Relaxed structures from a DFT study of these cases:
- O in place of one Pd atom in the top plane of the Pd(100) surface
- O in place of one Pd atom 1.9 Å below the Pd(100) surface
- O in place of one Pd atom 3.9 Å below the Pd(100) surface

They can include metastable forms, forms that only their symmetry keeps from distorting, and reference structures, such as a clean host or a free molecule. Many lattices were held, and may come from another functional. Learned potentials proposed many of the starting structures, and made any amorphous part.

A slab (1 O and 47 Pd atoms), relaxed in rev-vdW-DF2 with the first 16 atoms held:
48
Lattice="7.8173 0 0 0 7.8173 0 0 0 23.3" pbc="T T F"
Pd 0 0 5.5
Pd 3.909 0 5.5
Pd 1.954 1.954 5.5
Pd 5.863 1.954 5.5
Pd 0 3.909 5.5
Pd 3.909 3.909 5.5
Pd 1.954 5.863 5.5
Pd 5.863 5.863 5.5
Pd 1.954 0 7.454
Pd 5.863 0 7.454
Pd 0 1.954 7.454
Pd 3.909 1.954 7.454
Pd 1.954 3.909 7.454
Pd 5.863 3.909 7.454
Pd 0 5.863 7.454
Pd 3.909 5.863 7.454
Pd 3.908 0 9.399
Pd 7.814 0 9.393
Pd 1.954 1.957 9.396
Pd 5.863 1.959 9.402
Pd 0.002 3.909 9.406
Pd 3.909 3.909 9.411
Pd 1.954 5.86 9.396
Pd 5.863 5.858 9.402
Pd 1.966 0 11.344
Pd 5.848 0 11.341
Pd 3.898 1.949 11.359
Pd 0.012 1.953 11.358
Pd 1.944 3.908 11.356
Pd 5.881 3.908 11.36
Pd 0.012 5.864 11.358
Pd 3.898 5.868 11.36
Pd 0.025 0 13.239
Pd 1.968 1.922 13.342
Pd 5.863 1.96 13.279
Pd 3.896 3.908 13.271
Pd 1.968 5.894 13.343
Pd 5.863 5.857 13.279
Pd 3.878 -0.001 13.368
Pd 0.031 3.908 13.369
Pd 5.761 0 15.244
Pd 0.037 1.83 15.24
Pd 3.942 2.036 15.215
Pd 5.911 3.908 15.237
Pd 3.942 5.781 15.215
Pd 0.037 5.986 15.24
Pd 1.936 3.908 15.261
O 7.552 0 16.122

A slab (1 O and 47 Pd atoms), relaxed in rev-vdW-DF2 with the first 16 atoms held:
48
Lattice="7.8173 0 0 0 7.8173 0 0 0 23.3" pbc="T T F"
Pd 0 0 5.5
Pd 3.909 0 5.5
Pd 1.954 1.954 5.5
Pd 5.863 1.954 5.5
Pd 0 3.909 5.5
Pd 3.909 3.909 5.5
Pd 1.954 5.863 5.5
Pd 5.863 5.863 5.5
Pd 1.954 0 7.454
Pd 5.863 0 7.454
Pd 0 1.954 7.454
Pd 3.909 1.954 7.454
Pd 1.954 3.909 7.454
Pd 5.863 3.909 7.454
Pd 0 5.863 7.454
Pd 3.909 5.863 7.454
Pd 1.967 1.967 9.405
Pd 5.85 1.959 9.395
Pd -0.001 3.899 9.412
Pd 3.915 3.915 9.409
Pd 1.959 5.85 9.395
Pd 5.869 5.869 9.41
Pd -0.001 7.816 9.394
Pd 3.899 7.816 9.412
Pd 7.767 1.994 11.339
Pd 1.994 7.767 11.339
Pd 5.871 0.01 11.372
Pd 3.926 1.977 11.381
Pd 1.978 3.926 11.381
Pd 5.863 3.94 11.383
Pd 0.01 5.871 11.372
Pd 3.94 5.863 11.383
O 0.705 0.705 12.649
Pd 3.941 0.023 13.333
Pd 5.891 1.972 13.327
Pd 0.024 3.941 13.332
Pd 1.973 5.89 13.327
Pd 5.92 5.92 13.306
Pd 1.998 1.997 13.433
Pd 3.923 3.923 13.359
Pd 5.964 0.03 15.184
Pd 5.917 3.958 15.25
Pd 0.03 5.963 15.184
Pd 1.972 0.011 15.268
Pd 0.012 1.973 15.268
Pd 3.989 1.974 15.299
Pd 1.975 3.988 15.299
Pd 3.958 5.916 15.251

A slab (1 O and 47 Pd atoms), relaxed in rev-vdW-DF2 with the first 16 atoms held:
48
Lattice="7.8173 0 0 0 7.8173 0 0 0 23.3" pbc="T T F"
Pd 0 0 5.5
Pd 3.909 0 5.5
Pd 1.954 1.954 5.5
Pd 5.863 1.954 5.5
Pd 0 3.909 5.5
Pd 3.909 3.909 5.5
Pd 1.954 5.863 5.5
Pd 5.863 5.863 5.5
Pd 1.954 0 7.454
Pd 5.863 0 7.454
Pd 0 1.954 7.454
Pd 3.909 1.954 7.454
Pd 1.954 3.909 7.454
Pd 5.863 3.909 7.454
Pd 0 5.863 7.454
Pd 3.909 5.863 7.454
Pd 1.952 1.955 9.399
Pd 5.864 1.955 9.399
Pd 0 3.896 9.419
Pd 3.908 3.916 9.401
Pd 1.946 5.866 9.405
Pd 5.87 5.866 9.405
Pd 0 7.815 9.397
Pd 3.908 7.815 9.389
Pd 3.908 1.951 11.342
Pd 1.954 7.816 11.35
Pd 5.862 7.816 11.349
Pd 7.816 1.953 11.362
Pd 1.962 3.931 11.357
Pd 5.855 3.931 11.357
Pd -0.001 5.912 11.373
Pd 3.908 5.87 11.37
Pd 3.908 0.006 13.294
O 0 1.066 13.315
Pd 1.943 1.959 13.32
Pd 5.873 1.958 13.32
Pd 3.908 3.868 13.303
Pd 7.816 3.973 13.308
Pd 1.931 5.91 13.288
Pd 5.885 5.91 13.287
Pd 1.941 3.947 15.226
Pd 5.876 3.947 15.226
Pd 3.908 5.858 15.215
Pd 0 5.966 15.166
Pd 2 7.783 15.25
Pd 5.817 7.783 15.25
Pd 0 1.839 15.259
Pd 3.908 1.961 15.256

A slab (1 O and 47 Pd atoms), relaxed in rev-vdW-DF2 with the first 16 atoms held:
48
Lattice="7.8173 0 0 0 7.8173 0 0 0 23.3" pbc="T T F"
Pd 0 0 5.5
Pd 3.909 0 5.5
Pd 1.954 1.954 5.5
Pd 5.863 1.954 5.5
Pd 0 3.909 5.5
Pd 3.909 3.909 5.5
Pd 1.954 5.863 5.5
Pd 5.863 5.863 5.5
Pd 1.954 0 7.454
Pd 5.863 0 7.454
Pd 0 1.954 7.454
Pd 3.909 1.954 7.454
Pd 1.954 3.909 7.454
Pd 5.863 3.909 7.454
Pd 0 5.863 7.454
Pd 3.909 5.863 7.454
Pd 0 0 9.381
Pd 3.909 0 9.399
Pd 1.949 1.948 9.404
Pd 5.869 1.948 9.403
Pd 0 3.908 9.399
Pd 3.909 3.908 9.417
Pd 1.949 5.868 9.403
Pd 5.869 5.868 9.403
Pd 3.909 1.933 11.343
Pd 1.934 3.908 11.343
Pd 5.883 3.908 11.343
Pd 3.908 5.883 11.343
Pd 0 1.908 11.37
Pd 0 5.907 11.371
Pd 1.909 7.816 11.37
Pd 5.908 7.816 11.371
Pd 1.943 1.942 13.258
Pd 5.874 1.942 13.258
Pd 0 3.907 13.288
Pd 3.908 3.907 13.258
Pd 1.943 5.872 13.258
Pd 5.873 5.872 13.258
Pd 3.908 7.816 13.288
Pd 0 1.941 15.168
Pd 3.908 1.944 15.188
Pd 1.946 3.907 15.188
Pd 5.871 3.907 15.188
Pd -0.001 5.873 15.167
Pd 3.908 5.87 15.188
Pd 1.942 7.815 15.167
Pd 5.875 7.816 15.167
O 0 7.816 15.954

A slab (1 O and 47 Pd atoms), relaxed in rev-vdW-DF2 with the first 16 atoms held:
48
Lattice="7.8173 0 0 0 7.8173 0 0 0 23.3" pbc="T T F"
Pd 0 0 5.5
Pd 3.909 0 5.5
Pd 1.954 1.954 5.5
Pd 5.863 1.954 5.5
Pd 0 3.909 5.5
Pd 3.909 3.909 5.5
Pd 1.954 5.863 5.5
Pd 5.863 5.863 5.5
Pd 1.954 0 7.454
Pd 5.863 0 7.454
Pd 0 1.954 7.454
Pd 3.909 1.954 7.454
Pd 1.954 3.909 7.454
Pd 5.863 3.909 7.454
Pd 0 5.863 7.454
Pd 3.909 5.863 7.454
Pd 0.032 0.009 9.421
Pd 3.889 0.015 9.396
Pd 1.945 1.924 9.421
Pd 5.864 1.951 9.408
Pd 0.003 3.908 9.409
Pd 3.894 3.895 9.383
Pd 1.94 5.882 9.395
Pd 5.876 5.878 9.383
Pd 5.862 0.023 11.348
Pd 3.874 1.966 11.346
Pd 1.931 3.91 11.348
Pd 5.841 3.93 11.333
Pd 3.92 5.851 11.294
Pd 7.805 5.898 11.346
Pd 0.022 1.933 11.353
O 2.605 7.166 12.006
Pd 7.79 0.03 13.306
Pd 3.904 0.081 13.336
Pd 1.924 1.982 13.307
Pd 5.847 1.987 13.289
Pd 3.886 3.925 13.303
Pd 7.784 3.924 13.289
Pd 1.872 5.867 13.336
Pd 5.846 5.885 13.302
Pd 5.801 0.057 15.24
Pd 7.783 1.987 15.231
Pd 5.835 3.936 15.238
Pd 1.896 3.971 15.24
Pd 3.895 5.876 15.239
Pd 1.908 0.046 15.253
Pd 3.876 2.025 15.268
Pd 7.746 5.897 15.268

A slab (1 O and 47 Pd atoms), relaxed in rev-vdW-DF2 with the first 16 atoms held:
48
Lattice="7.8173 0 0 0 7.8173 0 0 0 23.3" pbc="T T F"
Pd 0 0 5.5
Pd 3.909 0 5.5
Pd 1.954 1.954 5.5
Pd 5.863 1.954 5.5
Pd 0 3.909 5.5
Pd 3.909 3.909 5.5
Pd 1.954 5.863 5.5
Pd 5.863 5.863 5.5
Pd 1.954 0 7.454
Pd 5.863 0 7.454
Pd 0 1.954 7.454
Pd 3.909 1.954 7.454
Pd 1.954 3.909 7.454
Pd 5.863 3.909 7.454
Pd 0 5.863 7.454
Pd 3.909 5.863 7.454
Pd 3.899 0.005 9.419
Pd 2.005 1.991 9.392
Pd 5.843 1.969 9.407
Pd 3.904 3.94 9.421
Pd 7.802 3.929 9.407
Pd 1.949 5.873 9.417
Pd 5.832 5.868 9.42
Pd 7.78 7.768 9.392
O 1.256 0.698 10.726
Pd 5.823 0.019 11.384
Pd 3.883 1.966 11.379
Pd 7.757 2.015 11.436
Pd 1.935 3.949 11.384
Pd 5.84 3.933 11.386
Pd 3.848 5.923 11.372
Pd 7.806 5.888 11.378
Pd 3.829 0.034 13.288
Pd 7.801 0.027 13.322
Pd 1.927 1.97 13.323
Pd 5.805 1.981 13.336
Pd 3.865 3.948 13.312
Pd 7.791 3.966 13.337
Pd 1.919 5.941 13.289
Pd 5.823 5.907 13.312
Pd 3.857 1.989 15.246
Pd 7.78 1.99 15.235
Pd 5.819 3.952 15.242
Pd 3.862 5.909 15.233
Pd 7.782 5.914 15.247
Pd 1.921 0.033 15.259
Pd 5.806 0.033 15.252
Pd 1.921 3.964 15.253
